Relaxed structures: F-43m ZnS(110) on P63mc GaN(10-10)

4 cells of ZnS(110) on 5 of GaN(10-10), with [001] along [0001]; the film is strained by +4.8% and −3.5% in the plane and +0.5% along its normal. The learned potential PET-MAD placed the film on the substrate, for up to three pairs of terminations. DFT then relaxed up to 6 Å on each side of the interface, with the rest of the substrate held and the rest of the film rigid, and the same atoms of each slab alone.

The interface (70 Ga, 70 N, 40 S and 40 Zn atoms), relaxed in r2SCAN+rVV10:
220
Lattice="0 5.1828 0 -15.9118 0 0 0 0 50.4" pbc="T T F"
N -12.729 3.224 6.899
N -9.547 3.224 6.899
N -6.364 3.224 6.899
N -3.182 3.224 6.899
N 0 3.224 6.899
Ga -12.731 5.015 7.163
Ga -9.548 5.015 7.163
Ga -6.366 5.015 7.163
Ga -3.183 5.015 7.163
Ga -0.001 5.015 7.163
Ga -14.319 2.605 7.704
Ga -11.137 2.605 7.704
Ga -7.954 2.605 7.704
Ga -4.772 2.605 7.704
Ga -1.59 2.605 7.704
N -14.321 0.658 7.778
N -11.139 0.658 7.778
N -7.957 0.658 7.778
N -4.774 0.658 7.778
N -1.592 0.658 7.778
N -14.32 3.223 9.624
N -11.137 3.223 9.624
N -7.955 3.223 9.624
N -4.773 3.223 9.624
N -1.59 3.223 9.624
Ga -14.322 5.163 9.678
Ga -11.139 5.163 9.678
Ga -7.957 5.163 9.678
Ga -4.774 5.163 9.678
Ga -1.592 5.163 9.678
N -12.731 0.646 10.542
N -9.549 0.646 10.542
N -6.367 0.646 10.542
N -3.184 0.646 10.542
N -0.002 0.646 10.542
Ga -12.728 2.606 10.532
Ga -9.546 2.606 10.532
Ga -6.364 2.606 10.532
Ga -3.181 2.606 10.532
Ga 0.001 2.606 10.532
Ga -12.729 0 12.38
Ga -9.547 0 12.38
Ga -6.365 0 12.38
Ga -3.182 0 12.38
Ga 0 0 12.38
N -12.729 3.23 12.38
N -9.547 3.23 12.38
N -6.365 3.23 12.38
N -3.182 3.23 12.38
N 0 3.23 12.38
N -14.321 0.639 13.299
N -11.138 0.639 13.299
N -7.956 0.639 13.299
N -4.774 0.639 13.299
N -1.591 0.639 13.299
Ga -14.321 2.591 13.299
Ga -11.138 2.591 13.299
Ga -7.956 2.591 13.299
Ga -4.774 2.591 13.299
Ga -1.591 2.591 13.299
Ga -14.321 0 15.136
Ga -11.138 0 15.136
Ga -7.956 0 15.136
Ga -4.774 0 15.136
Ga -1.591 0 15.136
N -14.321 3.23 15.136
N -11.138 3.23 15.136
N -7.956 3.23 15.136
N -4.774 3.23 15.136
N -1.591 3.23 15.136
N -12.729 0.639 16.055
N -9.547 0.639 16.055
N -6.365 0.639 16.055
N -3.182 0.639 16.055
N 0 0.639 16.055
Ga -12.729 2.591 16.055
Ga -9.547 2.591 16.055
Ga -6.365 2.591 16.055
Ga -3.182 2.591 16.055
Ga 0 2.591 16.055
Ga -12.729 0 17.892
Ga -9.547 0 17.892
Ga -6.365 0 17.892
Ga -3.182 0 17.892
Ga 0 0 17.892
N -12.729 3.23 17.892
N -9.547 3.23 17.892
N -6.365 3.23 17.892
N -3.182 3.23 17.892
N 0 3.23 17.892
N -14.321 0.639 18.811
N -11.138 0.639 18.811
N -7.956 0.639 18.811
N -4.774 0.639 18.811
N -1.591 0.639 18.811
Ga -14.321 2.591 18.811
Ga -11.138 2.591 18.811
Ga -7.956 2.591 18.811
Ga -4.774 2.591 18.811
Ga -1.591 2.591 18.811
Ga -14.321 0.017 20.643
Ga -11.135 0.004 20.645
Ga -1.594 0.004 20.645
N -11.128 3.236 20.646
N -7.962 3.228 20.628
N -4.768 3.228 20.628
N -1.601 3.236 20.645
N -14.32 3.245 20.659
Ga -7.965 5.179 20.661
Ga -4.764 5.179 20.661
N -12.717 0.662 21.515
N -0.013 0.662 21.516
Ga -9.546 2.583 21.545
Ga -6.365 2.571 21.484
Ga -3.183 2.583 21.543
N -9.552 0.631 21.599
N -6.365 0.623 21.588
N -3.177 0.631 21.599
Ga -12.723 2.607 21.576
Ga -0.006 2.607 21.576
N -6.364 3.205 23.3
Ga -15.86 0.067 23.372
Ga -12.78 0.068 23.371
N -9.495 3.221 23.389
N -3.233 3.22 23.387
N -12.679 3.289 23.414
N -0.051 3.289 23.414
Ga -6.366 5.153 23.445
Ga -9.619 5.182 23.466
Ga -3.111 5.181 23.466
N -14.32 0.759 24.197
Ga -7.905 2.491 24.203
Ga -4.823 2.49 24.199
Ga -14.321 2.619 24.284
Ga -11.1 2.563 24.296
Ga -1.629 2.562 24.295
N -7.983 0.599 24.374
N -4.747 0.598 24.373
N -11.221 0.661 24.374
N -1.509 0.66 24.374
Zn -12.082 5.092 26.095
Zn -0.655 5.09 26.096
S -6.371 3.322 26.238
Zn -8.256 4.928 26.155
Zn -4.482 4.926 26.154
S -10.301 3.51 26.338
S -2.437 3.507 26.336
S -14.325 3.769 26.299
Zn -14.325 2.294 28.045
S -8.357 0.89 28.147
S -4.382 0.889 28.146
S -12.345 0.989 28.12
S -0.393 0.989 28.12
Zn -6.37 2.126 28.215
Zn -10.351 2.173 28.207
Zn -2.387 2.171 28.207
S -14.325 3.52 30.045
Zn -12.36 4.792 30.014
Zn -0.378 4.792 30.015
S -10.355 3.533 30.073
S -6.369 3.51 30.06
S -2.383 3.532 30.072
Zn -8.363 4.747 30.065
Zn -4.375 4.747 30.065
S -12.336 0.92 31.953
S -8.358 0.92 31.953
S -4.38 0.92 31.953
S -0.402 0.92 31.953
Zn -14.325 2.179 31.954
Zn -10.347 2.179 31.954
Zn -6.369 2.179 31.954
Zn -2.391 2.179 31.954
S -14.325 3.511 33.862
S -10.347 3.511 33.862
S -6.369 3.511 33.862
S -2.391 3.511 33.862
Zn -12.336 4.771 33.862
Zn -8.358 4.771 33.862
Zn -4.38 4.771 33.862
Zn -0.402 4.771 33.862
S -12.336 0.92 35.77
S -8.358 0.92 35.77
S -4.38 0.92 35.77
S -0.402 0.92 35.77
Zn -14.325 2.179 35.771
Zn -10.347 2.179 35.771
Zn -6.369 2.179 35.771
Zn -2.391 2.179 35.771
S -14.325 3.511 37.679
S -10.347 3.511 37.679
S -6.369 3.511 37.679
S -2.391 3.511 37.679
Zn -12.336 4.771 37.679
Zn -8.358 4.771 37.679
Zn -4.38 4.771 37.679
Zn -0.402 4.771 37.679
S -12.334 0.902 39.605
S -8.356 0.902 39.605
S -4.378 0.902 39.605
S -0.4 0.902 39.605
Zn -14.323 2.169 39.564
Zn -10.345 2.169 39.564
Zn -6.367 2.169 39.564
Zn -2.389 2.169 39.564
S -14.324 3.51 41.48
S -10.346 3.51 41.48
S -6.368 3.51 41.48
S -2.39 3.51 41.48
Zn -12.334 4.772 41.565
Zn -8.356 4.772 41.565
Zn -4.378 4.772 41.565
Zn -0.4 4.772 41.565
Zn -14.327 1.797 42.989
Zn -10.349 1.797 42.989
Zn -6.371 1.797 42.989
Zn -2.393 1.797 42.989
S -12.337 0.826 43.512
S -8.359 0.826 43.512
S -4.381 0.826 43.512
S -0.403 0.826 43.512

The strained slab of F-43m ZnS(110) alone (40 S and 40 Zn atoms), relaxed in r2SCAN+rVV10:
80
Lattice="0 5.1828 0 -15.9118 0 0 0 0 30.72" pbc="T T F"
S -14.328 3.423 6.663
S -10.349 3.423 6.662
S -6.371 3.422 6.663
S -2.392 3.423 6.663
Zn -12.339 4.397 7.185
Zn -8.361 4.397 7.184
Zn -4.383 4.396 7.184
Zn -0.404 4.397 7.185
Zn -14.324 2.187 8.614
Zn -10.345 2.187 8.613
Zn -6.368 2.186 8.614
Zn -2.391 2.186 8.614
S -12.335 0.923 8.7
S -8.358 0.922 8.7
S -4.381 0.922 8.7
S -0.403 0.923 8.7
S -14.324 3.498 10.577
S -10.346 3.498 10.576
S -6.369 3.497 10.576
S -2.391 3.497 10.576
Zn -12.334 4.763 10.613
Zn -8.356 4.763 10.613
Zn -4.379 4.763 10.613
Zn -0.401 4.763 10.613
S -12.335 0.923 12.499
S -8.357 0.923 12.499
S -4.379 0.923 12.499
S -0.401 0.923 12.499
Zn -14.323 2.183 12.5
Zn -10.345 2.183 12.5
Zn -6.367 2.183 12.5
Zn -2.389 2.183 12.5
S -14.323 3.515 14.408
S -10.345 3.515 14.408
S -6.367 3.515 14.408
S -2.39 3.515 14.408
Zn -12.334 4.775 14.408
Zn -8.357 4.775 14.408
Zn -4.378 4.775 14.408
Zn -0.401 4.775 14.408
S -12.335 0.923 16.316
S -8.357 0.923 16.316
S -4.379 0.923 16.316
S -0.401 0.923 16.316
Zn -14.323 2.183 16.317
Zn -10.345 2.183 16.317
Zn -6.367 2.183 16.317
Zn -2.389 2.183 16.317
S -14.323 3.515 18.225
S -10.345 3.515 18.225
S -6.367 3.515 18.225
S -2.39 3.515 18.225
Zn -12.334 4.775 18.225
Zn -8.357 4.775 18.225
Zn -4.378 4.775 18.225
Zn -0.401 4.775 18.225
Zn -14.322 2.173 20.11
Zn -10.344 2.173 20.11
Zn -6.366 2.173 20.11
Zn -2.388 2.173 20.11
S -12.333 0.906 20.151
S -8.355 0.906 20.151
S -4.377 0.906 20.151
S -0.399 0.906 20.151
S -14.322 3.514 22.025
S -10.344 3.514 22.025
S -6.366 3.514 22.025
S -2.388 3.514 22.025
Zn -12.333 4.776 22.11
Zn -8.355 4.776 22.11
Zn -4.377 4.776 22.11
Zn -0.399 4.776 22.11
Zn -14.326 1.801 23.535
Zn -10.348 1.801 23.535
Zn -6.37 1.801 23.535
Zn -2.392 1.801 23.535
S -12.335 0.829 24.058
S -8.357 0.829 24.058
S -4.379 0.829 24.058
S -0.401 0.829 24.058
